Relaxed structures from a DFT study of one Sb atom on free-standing graphene with a trivacancy

They can include metastable forms and reference structures, such as a clean host or a free molecule. Learned potentials proposed many of the starting structures, and made any amorphous part.

A slab (C69Sb), relaxed in r2SCAN+rVV10:
70
Lattice="14.7285 0 0 -7.3642 12.7552 0 0 0 14" pbc="T T F"
C 7.327 4.4 6.242
C 7.352 5.83 6.206
C 9.808 5.832 6.201
C -3.679 6.527 6.224
C 8.586 6.542 6.171
C -3.653 7.942 6.213
C 8.62 7.968 6.166
C -4.875 8.659 6.19
C 7.433 8.723 6.224
C -4.835 10.081 6.245
C 4.855 1.511 6.35
C 6.086 2.249 6.322
C 6.098 3.669 6.287
C 8.551 3.7 6.279
C 4.865 4.357 6.322
C 9.783 4.419 6.266
C -2.455 5.819 6.303
C 4.905 5.804 6.322
C -1.206 6.503 6.348
C 6.139 6.549 6.26
C -1.184 7.918 6.339
C 6.182 7.998 6.295
C -2.406 8.617 6.274
C -2.383 10.029 6.292
C 7.498 10.192 6.345
C -3.583 10.715 6.274
C -5.934 10.93 6.322
C -3.683 12.113 6.341
C 4.891 0.1 6.352
C 7.352 0.137 6.411
C 7.321 1.558 6.363
C 3.587 2.144 6.389
C 8.539 2.282 6.375
C 3.628 3.604 6.383
C 11 3.724 6.372
C 2.424 4.338 6.42
C -2.484 4.413 6.386
C 0.015 5.792 6.409
C 2.46 5.778 6.415
C 1.246 6.504 6.427
C 3.691 6.516 6.393
C 0.044 8.633 6.418
C 4.957 8.695 6.442
C 0.052 10.057 6.44
C -1.172 10.754 6.366
C -1.224 12.166 6.37
C -4.992 12.628 6.385
C 2.327 1.346 6.455
C 9.763 1.588 6.52
C 10.967 2.324 6.537
C 1.192 3.611 6.489
C -1.262 3.704 6.501
C -0.012 4.366 6.466
C 1.27 7.933 6.455
C 3.723 7.955 6.454
C 2.5 8.658 6.516
C 1.266 10.779 6.546
C 1.222 12.198 6.519
C 9.792 0.173 6.63
C 1.131 2.159 6.583
C 2.516 10.087 6.621
C 5.004 10.128 6.642
C 6.273 10.791 6.65
C -1.298 2.311 6.712
C -0.123 1.554 6.78
C 12.16 1.648 6.81
C 3.731 10.815 6.777
C 3.656 12.252 6.886
C 12.138 0.301 7.134
Sb 6.665 12.504 7.834

A slab (C69Sb, net moment 1 μB), relaxed in r2SCAN+rVV10:
70
Lattice="14.7285 0 0 -7.3642 12.7552 0 0 0 14" pbc="T T F"
C 7.362 5.827 6.228
C 9.818 5.83 6.194
C -3.67 6.525 6.2
C 8.596 6.538 6.179
C -3.645 7.938 6.185
C 8.628 7.961 6.17
C -2.399 8.618 6.233
C -4.866 8.652 6.175
C 7.44 8.712 6.237
C -4.829 10.074 6.228
C -3.579 10.717 6.248
C 4.904 0.103 6.339
C 6.099 2.25 6.33
C 6.11 3.67 6.309
C 8.562 3.698 6.279
C 11.012 3.722 6.348
C 4.877 4.359 6.349
C 7.338 4.399 6.259
C 9.794 4.417 6.255
C -2.445 5.817 6.273
C 4.914 5.801 6.35
C -1.196 6.503 6.313
C 6.149 6.545 6.288
C -1.176 7.918 6.297
C 6.189 7.991 6.316
C -2.377 10.029 6.253
C -1.165 10.754 6.325
C -5.938 10.903 6.321
C -3.672 12.117 6.326
C -1.213 12.168 6.341
C 7.363 0.138 6.385
C 4.867 1.512 6.355
C 7.333 1.558 6.354
C 3.603 2.151 6.403
C 8.551 2.282 6.362
C 3.641 3.608 6.403
C 2.435 4.34 6.428
C -2.473 4.412 6.358
C -0.002 4.367 6.448
C 0.024 5.792 6.384
C 2.469 5.779 6.42
C 1.255 6.504 6.41
C 3.7 6.515 6.408
C 1.277 7.932 6.428
C 0.052 8.634 6.376
C 0.061 10.057 6.397
C 7.501 10.175 6.353
C -4.965 12.652 6.388
C 2.344 1.358 6.465
C 9.775 1.587 6.493
C 10.979 2.322 6.508
C 1.202 3.613 6.484
C -1.252 3.703 6.478
C 3.732 7.952 6.459
C 2.508 8.658 6.499
C 4.965 8.691 6.453
C 1.275 10.779 6.508
C 1.233 12.197 6.485
C 9.803 0.172 6.6
C 1.142 2.164 6.585
C 2.523 10.087 6.595
C 5.009 10.123 6.642
C -1.287 2.311 6.692
C 6.279 10.784 6.653
C -0.111 1.556 6.772
C 12.17 1.646 6.784
C 3.739 10.814 6.76
C 3.666 12.252 6.862
C 12.147 0.302 7.114
Sb 6.668 12.51 7.83
